Relaxed structures from a DFT study of these cases:
- an O vacancy near the interface of amorphous Al2O3 on bixbyite In2O3(001)
- an O vacancy with added F near the interface of amorphous Al2O3 on bixbyite In2O3(001)

They can include metastable forms and reference structures, such as a clean host or a free molecule. Learned potentials proposed many of the starting structures, and made any amorphous part.

A periodic cell (Al44FIn48O138, net moment 1 μB), relaxed in r2SCAN:
231
Lattice="10.1571 0 0 0 10.1571 0 0 0 26.5713" pbc="T T T"
O 6.573 4.01 0.116
O 1.965 4.526 0.193
O 3.871 9.404 0.321
In 2.646 7.712 0.918
In 0.097 4.936 1.018
In 7.883 2.661 1.141
In 7.586 7.713 1.123
In 0.202 9.786 1.061
In 5.268 0.526 1.248
In 2.728 2.794 1.173
In 5.294 5.378 1.164
O 9.309 1.199 2.099
O 1.185 6.399 2.124
O 6.298 9.06 2.109
O 4.217 3.988 2.231
O 3.984 6.74 2.284
O 1.709 9.118 2.392
O 3.65 1.312 2.512
O 8.767 4.115 2.469
O 6.755 6.285 2.477
O 9.057 8.618 2.451
O 6.504 1.697 2.627
O 1.39 3.598 2.629
In 7.812 0.08 3.336
In 2.658 5.199 3.295
In 10.01 2.641 3.641
In 0.466 7.723 3.631
In 5.5 7.699 3.624
In 4.931 2.636 3.764
In 2.644 0.129 3.952
In 7.785 5.218 4.011
O 3.966 8.655 4.703
O 1.353 1.684 4.83
O 6.468 3.672 4.827
O 9.094 6.789 4.798
O 6.767 9.099 4.807
O 8.771 1.242 4.862
O 3.663 4.093 4.906
O 1.714 6.303 4.858
O 4.085 1.28 5.23
O 9.263 4.039 5.199
O 6.309 6.399 5.224
O 1.229 9.08 5.181
In 0.171 0.47 6.228
In 2.712 2.665 6.241
In 7.905 2.799 6.218
In 5.216 4.865 6.236
In 0.153 5.571 6.224
In 2.636 7.709 6.182
In 7.732 7.756 6.199
In 5.131 9.846 6.17
O 6.741 1.085 6.608
O 1.26 4.026 7.21
O 4.094 6.397 7.185
O 9.18 9.093 7.173
O 8.696 6.327 7.546
O 3.532 9.057 7.524
O 1.729 1.272 7.583
O 6.769 4.011 7.605
O 1.301 6.785 7.647
O 6.38 8.735 7.614
O 9.148 1.734 7.652
O 3.99 3.701 7.704
F 4.815 1.066 7.87
In 7.758 0.15 8.377
In 2.658 5.25 8.448
In 4.837 7.777 8.735
In 0.512 2.708 8.784
In 9.951 7.791 8.764
In 5.454 2.814 8.933
In 2.767 0.216 9.069
In 7.753 5.253 9.104
O 6.787 1.346 9.844
O 6.404 6.843 9.842
O 9.114 3.693 9.875
O 1.331 8.79 9.874
O 8.711 9.235 9.934
O 1.694 4.157 10.02
O 3.619 6.403 9.979
O 3.973 1.826 10.126
O 9.182 6.462 10.332
O 4.102 9.191 10.299
O 1.253 1.386 10.358
O 6.372 4.123 10.376
In 5.185 0.562 11.344
In 7.808 2.727 11.269
In 0.131 4.923 11.32
In 5.237 5.67 11.319
In 7.72 7.822 11.278
In 2.673 7.869 11.288
In 0.129 10.019 11.287
In 2.616 2.714 11.439
O 4.119 4.098 12.209
O 6.284 9.175 12.231
O 1.234 6.473 12.347
O 9.192 1.404 12.378
O 6.426 1.846 12.606
O 6.803 6.419 12.631
O 9.096 8.799 12.638
O 8.752 4.151 12.662
O 4.02 6.949 12.698
O 1.684 9.234 12.667
O 1.346 3.714 12.822
O 3.609 1.359 12.926
In 7.686 0.17 13.421
In 2.737 5.338 13.416
In 4.934 2.809 13.843
In 0.404 7.785 13.805
In 9.973 2.772 13.955
In 5.508 7.801 13.95
In 7.885 5.359 14.174
In 2.542 0.112 14.305
O 3.912 4.382 14.852
O 8.937 7.026 14.902
O 6.983 9.014 14.877
O 4.149 9.101 15.033
O 1.061 1.474 15.125
O 6.726 3.621 15.067
O 8.677 1.172 15.199
O 5.794 1.312 15.181
O 6.131 6.212 15.279
O 2.112 6.341 15.257
O 9.355 4.211 15.389
O 1.1 8.964 15.447
Al 7.251 2.051 15.784
Al 7.992 8.119 15.941
Al 4.763 0.233 16.078
Al 10.131 0.227 16.115
Al 5.989 4.767 16.232
O 3.337 1.237 16.335
Al 3.093 5.006 16.313
O 1.641 3.946 16.459
Al 1.714 7.384 16.671
Al 1.9 2.154 16.781
Al 0.083 4.826 16.771
O 9.12 9.104 16.925
O 4.635 4.116 17.172
O 0.178 6.555 17.256
O 7.04 7.662 17.349
O 7.452 4.907 17.37
O 7.329 2.12 17.548
O 5.644 10.007 17.522
O 0.596 1.138 17.563
O 3.033 6.276 17.603
O 1.435 8.599 17.997
Al 9.837 8.147 18.341
Al 8.011 3.531 18.416
O 9.784 4.004 18.385
Al 7.453 6.336 18.381
O 2.409 2.837 18.538
Al 5.862 8.452 18.474
Al 4.137 3.239 18.607
Al 6.53 0.887 18.707
O 4.181 8.242 18.949
O 5.935 6.515 19.227
Al 0.72 0.727 19.296
Al 3.794 6.434 19.306
Al 2.573 8.776 19.309
O 4.997 1.838 19.384
O 8.764 6.981 19.421
Al 1.082 3.607 19.488
O 6.821 9.44 19.571
O 9.724 9.528 19.631
O 6.897 3.938 19.701
O 4.193 4.597 19.718
O 2.417 0.299 19.788
O 7.696 1.469 20.026
O 2.183 7.266 20.114
O 0.261 2.194 20.216
O 1.81 4.733 20.643
Al 5.894 5.297 20.601
Al 8.208 9.878 20.663
Al 3.933 1.018 20.776
Al 6.493 2.58 20.912
O 4.379 6.367 21.196
Al 8.496 6.836 21.232
O 3.09 2.437 21.534
Al 3.62 4.227 21.502
Al 1.548 6.327 21.451
O 5.553 1.219 21.731
Al 9.313 2.297 21.653
O 7.251 5.73 21.682
O 5.437 3.938 21.78
O 7.848 8.414 21.793
O 3.731 9.491 21.765
O 9.991 6.178 21.945
O 9.14 0.557 22.039
O 7.785 3.001 22.078
Al 3.999 7.734 22.223
O 0.22 3.402 22.589
O 2.353 7.311 22.747
O 1.467 0.939 22.942
Al 1.903 2.809 22.932
Al 6.903 4.231 23.077
O 2.814 4.47 23.084
Al 2.917 10.145 23.185
Al 10.142 0.05 23.402
Al 9.939 4.988 23.366
Al 6.923 8.306 23.353
Al 5.711 1.178 23.478
O 5.205 7.763 23.526
O 0.101 8.539 23.923
O 6.884 10.023 23.992
O 4.087 0.906 24.113
O 8.411 4.688 24.121
O 6.096 5.392 24.143
O 6.159 2.725 24.152
O 7.941 7.367 24.415
O 0.872 5.841 24.491
Al 1.74 7.635 24.48
O 2.506 9.283 24.61
O 1.708 3.001 24.701
O 9.479 1.016 24.788
Al 4.85 6.37 24.901
Al 2.427 4.786 25.03
Al 7.48 5.78 25.248
O 3.139 6.758 25.333
Al 7.911 0.335 25.387
Al 9.442 7.754 25.378
Al 0.465 2.174 25.61
Al 5.338 3.215 25.628
O 4.222 4.593 25.573
Al 3.216 0.41 25.739
O 6.051 6.741 26.273
O 0.88 8.025 26.287
O 8.607 9.124 26.302
O 4.24 1.949 26.424
O 1.584 1.076 26.55
O 6.924 1.17 26.514
O 8.799 6.317 26.51
O 9.59 3.173 26.563

A periodic cell (Al44FIn48O138, charge +1), relaxed in r2SCAN:
231
Lattice="10.1571 0 0 0 10.1571 0 0 0 26.5713" pbc="T T T"
O 6.479 4.033 0.126
O 1.965 4.526 0.254
O 3.877 9.482 0.343
In 2.673 7.767 0.91
In 0.079 4.989 1.02
In 0.203 9.846 1.023
In 7.882 2.707 1.08
In 7.584 7.771 1.104
In 5.293 0.589 1.223
In 2.703 2.8 1.223
In 5.316 5.441 1.22
O 9.314 1.256 2.081
O 1.19 6.437 2.117
O 6.306 9.117 2.119
O 4.192 4.055 2.253
O 3.988 6.802 2.322
O 8.746 4.156 2.43
O 9.06 8.682 2.434
O 1.71 9.17 2.375
O 3.67 1.347 2.543
O 6.768 6.354 2.489
O 6.513 1.758 2.607
O 1.394 3.629 2.698
In 7.826 0.14 3.301
In 2.642 5.253 3.311
In 9.959 2.694 3.645
In 0.471 7.786 3.593
In 5.502 7.785 3.621
In 4.943 2.684 3.737
In 2.659 0.12 3.935
In 7.778 5.24 3.988
O 9.052 6.876 4.736
O 1.32 1.657 4.788
O 6.455 3.696 4.823
O 1.705 6.39 4.845
O 3.994 8.714 4.755
O 6.769 9.227 4.839
O 8.73 1.296 4.867
O 3.691 4.115 4.963
O 4.121 1.309 5.247
O 9.188 4.077 5.189
O 6.299 6.478 5.194
O 1.24 9.111 5.195
In 2.687 2.576 6.11
In 0.049 5.72 6.141
In 0.123 0.483 6.206
In 7.798 2.72 6.235
In 5.256 4.952 6.185
In 2.661 7.77 6.194
In 7.718 7.819 6.181
In 5.224 9.957 6.209
O 1.681 4.269 6.883
O 6.317 1.373 7.197
O 4.073 6.363 7.242
O 9.169 9.113 7.166
O 8.637 6.415 7.536
O 3.625 9.178 7.54
O 1.712 1.337 7.591
O 0.364 4.133 7.563
O 6.72 4.121 7.569
O 1.284 6.861 7.619
O 6.383 8.752 7.626
O 9.07 1.666 7.666
F 4.028 3.566 7.74
In 7.736 0.13 8.42
In 2.578 5.384 8.527
In 5.674 2.642 8.85
In 4.869 7.787 8.775
In 9.914 7.793 8.771
In 0.409 2.538 8.926
In 2.688 0.15 9.106
In 7.774 5.241 9.094
O 4.042 1.738 9.904
O 9.078 3.627 9.943
O 6.414 6.815 9.853
O 1.331 8.743 9.892
O 6.824 1.234 9.998
O 1.736 4.085 9.955
O 3.635 6.406 10.001
O 8.721 9.195 9.954
O 6.374 4.056 10.318
O 9.197 6.408 10.318
O 4.093 9.157 10.322
O 1.295 1.306 10.417
In 0.139 4.863 11.319
In 5.265 5.604 11.316
In 2.687 7.839 11.344
In 7.731 7.773 11.31
In 5.192 0.514 11.369
In 2.719 2.68 11.361
In 7.777 2.707 11.359
In 0.121 9.954 11.355
O 4.156 4.031 12.182
O 1.236 6.421 12.336
O 6.288 9.116 12.255
O 9.187 1.349 12.399
O 6.814 6.349 12.625
O 6.413 1.8 12.669
O 1.359 3.637 12.734
O 8.763 4.117 12.679
O 4.036 6.871 12.7
O 9.102 8.732 12.67
O 1.686 9.177 12.694
O 3.63 1.292 12.846
In 2.73 5.267 13.388
In 7.68 0.113 13.464
In 0.416 7.705 13.846
In 4.919 2.726 13.903
In 10.002 2.725 13.948
In 5.515 7.737 13.967
In 7.873 5.303 14.19
In 2.564 0.061 14.316
O 3.789 4.23 14.816
O 8.917 6.976 14.901
O 6.983 8.949 14.91
O 4.16 9.033 15.018
O 1.069 1.414 15.096
O 6.713 3.564 15.104
O 8.686 1.119 15.216
O 5.81 1.226 15.22
O 2.119 6.298 15.239
O 6.09 6.129 15.267
O 9.342 4.157 15.363
O 1.108 8.908 15.463
Al 7.258 1.995 15.805
Al 8.011 8.074 15.98
Al 4.783 0.127 16.11
Al 10.141 0.174 16.117
O 3.349 1.165 16.266
Al 6.041 4.735 16.289
Al 3.057 4.927 16.293
O 1.601 3.873 16.431
Al 1.923 2.094 16.746
Al 0.056 4.774 16.749
Al 1.686 7.31 16.683
O 9.143 9.063 16.949
O 4.63 4.085 17.121
O 0.128 6.508 17.218
O 7.479 4.868 17.407
O 7.066 7.591 17.372
O 0.636 1.082 17.547
O 7.31 2.057 17.566
O 2.874 6.133 17.633
O 5.584 9.888 17.598
O 1.474 8.511 18.034
O 9.774 3.936 18.342
Al 8.013 3.46 18.435
Al 7.597 6.311 18.42
Al 9.879 8.128 18.382
O 2.458 2.777 18.48
Al 4.178 3.2 18.569
Al 5.865 8.293 18.591
Al 6.521 0.809 18.726
O 4.152 8.002 18.992
Al 0.764 0.702 19.286
O 5.021 1.813 19.382
Al 1.105 3.581 19.378
Al 3.401 6.239 19.394
O 6.208 6.588 19.409
Al 2.605 8.718 19.366
O 8.908 6.946 19.462
O 6.829 9.403 19.61
O 9.754 9.528 19.627
O 6.935 3.91 19.729
O 4.293 4.572 19.657
O 2.467 0.271 19.771
O 7.729 1.45 20.039
O 0.311 2.185 20.186
O 1.894 4.85 20.304
O 2.114 7.309 20.293
Al 5.947 5.31 20.605
Al 8.245 9.832 20.667
Al 3.94 1.018 20.773
Al 6.495 2.565 20.918
O 4.298 6.266 21.22
Al 8.572 6.782 21.264
Al 3.685 4.25 21.424
O 3.108 2.48 21.515
Al 9.271 2.268 21.572
Al 1.665 6.166 21.64
O 5.544 1.221 21.732
O 7.312 5.677 21.745
O 5.449 3.943 21.791
O 7.905 8.37 21.801
O 3.746 9.496 21.773
O 9.171 0.538 22.024
O 10.057 6.115 22.008
O 7.764 2.949 22.109
Al 3.995 7.724 22.192
O 0.159 3.387 22.52
O 2.521 4.678 22.739
Al 1.842 2.855 22.819
O 1.499 0.973 22.938
O 2.403 7.355 22.858
Al 6.937 4.238 23.08
Al 2.942 10.155 23.199
Al 6.945 8.298 23.334
Al 0.016 0.075 23.393
Al 9.953 4.954 23.403
Al 5.735 1.19 23.474
O 5.221 7.745 23.491
O 0.115 8.569 23.94
O 6.903 10.025 23.973
O 4.115 0.923 24.125
O 6.169 2.732 24.165
O 8.43 4.671 24.171
O 6.118 5.391 24.167
O 7.948 7.377 24.428
Al 1.756 7.711 24.527
O 1.69 3.134 24.605
O 0.852 5.872 24.568
O 2.492 9.36 24.656
O 9.506 1.053 24.779
Al 4.835 6.381 24.876
Al 2.338 4.862 25.121
Al 7.489 5.8 25.248
O 4.122 4.607 25.339
Al 7.931 0.36 25.356
O 3.139 6.829 25.438
Al 9.45 7.773 25.375
Al 0.482 2.25 25.559
Al 5.276 3.283 25.568
Al 3.233 0.479 25.742
O 6.022 6.755 26.279
O 0.872 8.079 26.315
O 8.61 9.152 26.287
O 4.226 2.022 26.433
O 1.599 1.175 26.532
O 6.955 1.177 26.509
O 9.604 3.231 26.536
O 8.789 6.348 26.53

A periodic cell (Al44FIn48O138, net moment 1 μB), relaxed in r2SCAN:
231
Lattice="10.1571 0 0 0 10.1571 0 0 0 26.5713" pbc="T T T"
O 6.684 4.106 0.045
O 2.094 4.516 0.141
O 3.887 9.326 0.305
In 0.167 4.921 1.007
In 2.616 7.706 0.966
In 0.199 9.78 1.071
In 7.935 2.692 1.166
In 2.738 2.75 1.172
In 5.303 5.396 1.173
In 7.619 7.7 1.183
In 5.245 0.48 1.289
O 9.306 1.21 2.064
O 4.259 3.944 2.142
O 1.192 6.398 2.106
O 6.319 9.058 2.129
O 3.989 6.732 2.289
O 1.712 9.115 2.396
O 3.643 1.282 2.514
O 8.796 4.139 2.471
O 6.758 6.273 2.493
O 9.083 8.626 2.466
O 6.513 1.7 2.574
O 1.378 3.61 2.569
In 7.834 0.098 3.348
In 2.666 5.207 3.288
In 4.935 2.644 3.743
In 10.002 2.675 3.682
In 0.487 7.723 3.674
In 5.52 7.703 3.676
In 2.673 0.106 3.988
In 7.808 5.203 4.056
O 4.003 8.668 4.732
O 8.761 1.268 4.845
O 1.36 1.682 4.785
O 6.473 3.644 4.796
O 3.667 4.112 4.793
O 1.737 6.33 4.85
O 9.105 6.79 4.797
O 6.792 9.153 4.837
O 4.113 1.278 5.205
O 6.336 6.404 5.22
O 1.258 9.093 5.197
O 9.236 4.019 5.254
In 0.163 0.484 6.23
In 2.687 2.673 6.169
In 5.231 4.859 6.215
In 2.69 7.746 6.228
In 7.757 7.756 6.232
In 5.243 9.964 6.214
In 7.788 2.695 6.254
In 0.181 5.572 6.251
O 6.361 1.355 7.164
O 1.323 4.047 7.202
O 4.123 6.402 7.188
O 9.183 9.115 7.162
O 4.091 3.524 7.429
O 3.648 9.211 7.519
O 1.724 1.266 7.554
O 9.144 1.731 7.629
O 6.824 4.138 7.577
O 8.754 6.357 7.556
O 1.35 6.818 7.633
O 6.414 8.744 7.614
In 7.752 0.184 8.402
In 2.768 5.22 8.466
In 0.539 2.716 8.762
In 5.577 2.787 8.821
In 4.855 7.823 8.766
In 9.982 7.805 8.762
In 2.709 0.2 9.105
In 7.823 5.251 9.123
F 4.291 4.312 9.719
O 6.415 6.835 9.823
O 6.822 1.329 9.932
O 4.042 1.727 9.929
O 9.196 3.677 9.869
O 3.534 6.603 9.938
O 1.325 8.83 9.877
O 8.726 9.237 9.926
O 1.699 4.173 9.999
O 9.233 6.475 10.336
O 4.117 9.22 10.326
O 1.298 1.418 10.361
O 6.594 4.108 10.434
In 5.253 5.607 11.23
In 5.239 0.57 11.317
In 7.886 2.72 11.296
In 2.761 2.78 11.312
In 0.193 4.93 11.317
In 7.734 7.806 11.267
In 2.688 7.907 11.32
In 0.137 10.046 11.28
O 6.314 9.161 12.223
O 4.193 4.084 12.307
O 9.251 1.406 12.404
O 1.267 6.478 12.378
O 6.485 1.82 12.635
O 6.826 6.391 12.605
O 9.109 8.803 12.627
O 8.856 4.156 12.679
O 4.053 6.925 12.678
O 1.68 9.254 12.67
O 1.466 3.707 12.815
O 3.657 1.368 12.861
In 7.715 0.164 13.422
In 2.8 5.346 13.441
In 4.988 2.792 13.827
In 0.402 7.791 13.792
In 10.061 2.79 13.935
In 5.542 7.801 13.892
In 7.921 5.353 14.152
In 2.569 0.133 14.266
O 4.118 4.533 14.936
O 8.958 7.018 14.902
O 6.977 9.029 14.877
O 6.746 3.634 15.026
O 4.165 9.123 14.999
O 1.083 1.452 15.122
O 8.695 1.161 15.211
O 5.807 1.345 15.215
O 2.118 6.308 15.278
O 6.238 6.291 15.283
O 9.369 4.173 15.402
O 1.119 8.94 15.454
Al 7.287 2.079 15.776
Al 7.943 8.071 15.923
Al 4.773 0.241 16.064
Al 10.119 0.2 16.102
Al 5.853 4.78 16.084
O 3.353 1.25 16.343
Al 3.099 5.024 16.345
O 1.67 3.931 16.448
Al 1.693 7.401 16.65
Al 1.897 2.132 16.773
Al 0.097 4.816 16.76
O 9.102 9.064 16.905
O 4.625 4.122 17.215
O 7.383 4.908 17.329
O 0.181 6.539 17.265
O 7.001 7.69 17.372
O 5.618 10.026 17.535
O 0.586 1.119 17.552
O 7.337 2.119 17.553
O 3.034 6.299 17.62
O 1.403 8.59 18.007
Al 7.373 6.317 18.348
Al 9.802 8.115 18.319
Al 7.971 3.575 18.371
O 9.765 4.001 18.373
Al 5.832 8.482 18.475
O 2.383 2.819 18.551
Al 4.111 3.229 18.608
Al 6.531 0.898 18.698
O 4.164 8.259 18.987
O 5.876 6.496 19.237
Al 0.693 0.706 19.279
Al 3.807 6.435 19.3
Al 2.54 8.759 19.309
O 4.994 1.85 19.404
O 8.7 6.939 19.411
Al 1.044 3.586 19.477
O 6.795 9.449 19.583
O 9.696 9.506 19.626
O 6.891 3.95 19.711
O 4.154 4.581 19.737
O 2.39 0.286 19.789
O 7.689 1.463 20.051
O 2.169 7.252 20.132
O 0.235 2.171 20.217
Al 5.853 5.277 20.605
O 1.76 4.702 20.658
Al 8.194 9.864 20.652
Al 3.897 1.002 20.763
Al 6.455 2.568 20.894
O 4.353 6.346 21.217
Al 8.438 6.797 21.212
Al 1.49 6.303 21.439
O 3.052 2.411 21.541
Al 3.572 4.207 21.49
Al 9.242 2.28 21.618
O 5.519 1.194 21.721
O 7.163 5.741 21.748
O 5.391 3.917 21.787
O 7.847 8.395 21.785
O 3.688 9.478 21.766
O 9.929 6.143 21.945
O 9.101 0.544 22.048
O 7.733 3.007 22.076
Al 3.936 7.729 22.185
O 0.152 3.368 22.608
O 2.298 7.288 22.741
Al 1.848 2.78 22.91
O 1.434 0.905 22.966
Al 6.807 4.208 23.079
O 2.78 4.445 23.076
Al 2.887 10.119 23.191
Al 6.951 8.313 23.335
Al 10.099 0.035 23.404
Al 9.851 4.957 23.37
Al 5.686 1.147 23.453
O 5.201 7.819 23.483
O 0.036 8.521 23.94
O 6.878 10.015 23.997
O 4.079 0.851 24.125
O 6.153 2.689 24.128
O 8.294 4.69 24.124
O 5.893 5.326 24.244
O 7.848 7.311 24.449
O 0.827 5.79 24.483
Al 1.692 7.582 24.478
O 2.505 9.214 24.606
O 1.707 2.968 24.684
O 9.46 1.012 24.801
Al 2.443 4.752 24.933
Al 4.889 6.652 24.862
O 3.159 6.642 25.245
Al 7.88 0.373 25.392
Al 7.404 5.676 25.366
Al 9.371 7.739 25.387
Al 0.478 2.146 25.598
O 4.266 4.357 25.578
Al 3.219 0.347 25.739
Al 5.509 2.994 25.727
O 6.004 6.787 26.296
O 0.861 7.976 26.272
O 8.554 9.146 26.315
O 6.854 1.341 26.415
O 1.592 1.036 26.535
O 4.252 1.853 26.457
O 9.641 3.194 26.547
O 8.775 6.306 26.533

A periodic cell (Al44FIn48O138, net moment 1 μB), relaxed in r2SCAN:
231
Lattice="10.1571 0 0 0 10.1571 0 0 0 26.5713" pbc="T T T"
O 6.512 4.07 0.105
O 1.954 4.523 0.254
O 3.914 9.502 0.31
In 2.693 7.811 0.909
In 0.077 4.988 1.044
In 0.211 9.853 1.034
In 7.891 2.719 1.105
In 7.581 7.781 1.122
In 5.3 0.608 1.229
In 2.714 2.815 1.229
In 5.347 5.465 1.244
O 9.332 1.264 2.09
O 1.203 6.444 2.105
O 6.297 9.127 2.125
O 4.209 4.064 2.208
O 4.001 6.834 2.32
O 1.744 9.195 2.322
O 9.061 8.681 2.429
O 3.676 1.371 2.538
O 8.762 4.159 2.465
O 6.78 6.371 2.516
O 6.519 1.775 2.603
O 1.411 3.635 2.719
In 7.824 0.138 3.305
In 2.657 5.307 3.303
In 0.453 7.749 3.585
In 4.955 2.727 3.741
In 9.993 2.692 3.687
In 5.478 7.807 3.667
In 2.659 0.18 3.949
In 7.792 5.246 4.034
O 8.733 1.296 4.844
O 6.465 3.715 4.834
O 9.079 6.823 4.779
O 3.966 8.78 4.787
O 6.765 9.223 4.835
O 1.356 1.724 4.934
O 3.722 4.255 4.86
O 1.713 6.398 4.888
O 1.182 9.135 4.993
O 9.219 4.05 5.244
O 6.295 6.473 5.208
O 4.109 1.415 5.261
In 2.728 2.878 6.111
In 0.108 0.423 6.151
In 7.814 2.73 6.239
In 0.147 5.609 6.216
In 7.697 7.768 6.199
In 5.229 10.028 6.193
In 5.246 4.975 6.265
In 2.541 7.908 6.28
O 9.03 9.132 7.122
O 6.384 1.4 7.178
O 1.266 4.05 7.184
O 4.07 6.523 7.195
O 8.733 6.4 7.545
O 9.246 1.721 7.614
O 4.064 3.742 7.646
O 6.831 4.151 7.563
O 6.365 8.783 7.62
O 3.68 9.3 7.566
O 1.24 9.48 7.609
O 1.327 6.745 7.676
F 2.154 1.672 7.771
In 7.751 0.186 8.411
In 2.7 5.267 8.444
In 10.018 7.864 8.736
In 5.559 2.722 8.778
In 0.488 2.786 8.789
In 4.86 7.803 8.771
In 7.783 5.29 9.097
In 2.605 0.064 9.185
O 6.425 6.847 9.843
O 6.797 1.303 9.94
O 4.016 1.714 9.938
O 9.101 3.693 9.882
O 8.746 9.239 9.921
O 1.716 4.144 9.992
O 3.653 6.375 9.994
O 1.308 8.652 10.111
O 1.226 1.349 10.297
O 6.369 4.079 10.301
O 9.21 6.46 10.323
O 4.083 9.13 10.352
In 5.194 0.536 11.33
In 2.685 2.673 11.336
In 7.779 2.728 11.29
In 0.134 4.911 11.32
In 5.263 5.607 11.297
In 7.748 7.806 11.274
In 2.707 7.791 11.396
In 0.123 9.992 11.352
O 4.141 4.03 12.178
O 6.291 9.142 12.235
O 9.181 1.38 12.384
O 1.229 6.41 12.408
O 6.425 1.819 12.642
O 8.753 4.127 12.65
O 6.818 6.381 12.611
O 1.354 3.626 12.739
O 4.045 6.846 12.733
O 9.089 8.771 12.669
O 1.687 9.198 12.741
O 3.622 1.303 12.85
In 7.672 0.139 13.443
In 2.727 5.241 13.406
In 0.403 7.752 13.84
In 4.924 2.738 13.864
In 9.991 2.733 13.931
In 5.53 7.754 13.948
In 7.878 5.324 14.162
In 2.576 0.079 14.323
O 3.81 4.228 14.834
O 8.917 6.996 14.902
O 6.983 8.975 14.905
O 4.171 9.04 15.023
O 1.067 1.425 15.105
O 6.726 3.578 15.094
O 8.687 1.134 15.213
O 5.806 1.246 15.213
O 9.354 4.182 15.343
O 6.106 6.149 15.262
O 2.148 6.295 15.266
O 1.113 8.909 15.491
Al 7.257 2.008 15.795
Al 8.005 8.092 15.973
Al 4.791 0.138 16.105
Al 10.143 0.186 16.118
O 3.351 1.165 16.283
Al 6.043 4.746 16.269
Al 3.065 4.944 16.301
O 1.608 3.884 16.439
Al 1.924 2.102 16.742
Al 0.064 4.791 16.734
Al 1.689 7.327 16.681
O 9.136 9.08 16.953
O 4.645 4.106 17.133
O 0.128 6.522 17.218
O 7.479 4.883 17.4
O 7.066 7.608 17.371
O 0.637 1.092 17.552
O 7.312 2.068 17.562
O 5.591 9.901 17.598
O 2.872 6.14 17.653
O 1.475 8.518 18.048
O 9.774 3.947 18.33
Al 8.013 3.478 18.422
Al 7.599 6.325 18.412
Al 9.879 8.14 18.378
O 2.465 2.785 18.482
Al 4.184 3.21 18.568
Al 5.865 8.304 18.591
Al 6.528 0.819 18.723
O 4.155 8.014 19.001
Al 0.767 0.711 19.287
O 5.028 1.824 19.385
Al 1.107 3.596 19.363
Al 3.387 6.24 19.404
O 6.214 6.598 19.408
Al 2.609 8.728 19.374
O 8.908 6.959 19.462
O 6.831 9.414 19.613
O 9.755 9.54 19.63
O 6.941 3.918 19.725
O 4.296 4.576 19.665
O 2.47 0.282 19.776
O 7.734 1.457 20.041
O 0.315 2.2 20.18
O 1.89 4.875 20.281
O 2.122 7.328 20.313
Al 5.952 5.319 20.602
Al 8.246 9.841 20.67
Al 3.947 1.027 20.774
Al 6.5 2.574 20.916
O 4.304 6.273 21.224
Al 8.574 6.792 21.263
Al 3.698 4.256 21.426
O 3.115 2.49 21.515
Al 9.273 2.278 21.566
Al 1.669 6.173 21.648
O 5.551 1.23 21.734
O 7.316 5.685 21.743
O 5.458 3.951 21.792
O 7.906 8.379 21.806
O 3.751 9.506 21.774
O 9.174 0.55 22.024
O 10.059 6.125 22.008
O 7.769 2.959 22.107
Al 3.996 7.732 22.196
O 0.159 3.399 22.511
O 2.516 4.689 22.715
Al 1.841 2.867 22.813
O 1.5 0.984 22.93
O 2.407 7.364 22.868
Al 6.943 4.248 23.083
Al 2.941 0.009 23.197
Al 6.951 8.305 23.345
Al 0.018 0.088 23.396
Al 9.956 4.962 23.404
Al 5.741 1.202 23.477
O 5.225 7.755 23.492
O 0.11 8.58 23.938
O 6.91 10.035 23.979
O 4.116 0.939 24.114
O 6.174 2.745 24.163
O 8.434 4.676 24.173
O 6.122 5.401 24.169
O 7.95 7.375 24.435
Al 1.755 7.725 24.539
O 1.685 3.152 24.595
O 0.859 5.877 24.561
O 2.49 9.378 24.656
O 9.512 1.069 24.78
Al 4.837 6.387 24.882
Al 2.336 4.875 25.134
O 4.118 4.616 25.319
Al 7.487 5.792 25.27
Al 7.939 0.375 25.365
O 3.143 6.842 25.445
Al 9.447 7.782 25.382
Al 0.489 2.267 25.566
Al 5.288 3.307 25.57
Al 3.244 0.506 25.737
O 6.022 6.766 26.282
O 0.876 8.077 26.3
O 8.612 9.163 26.29
O 4.241 2.043 26.424
O 1.613 1.195 26.522
O 6.966 1.201 26.511
O 9.603 3.242 26.541
O 8.79 6.354 26.541
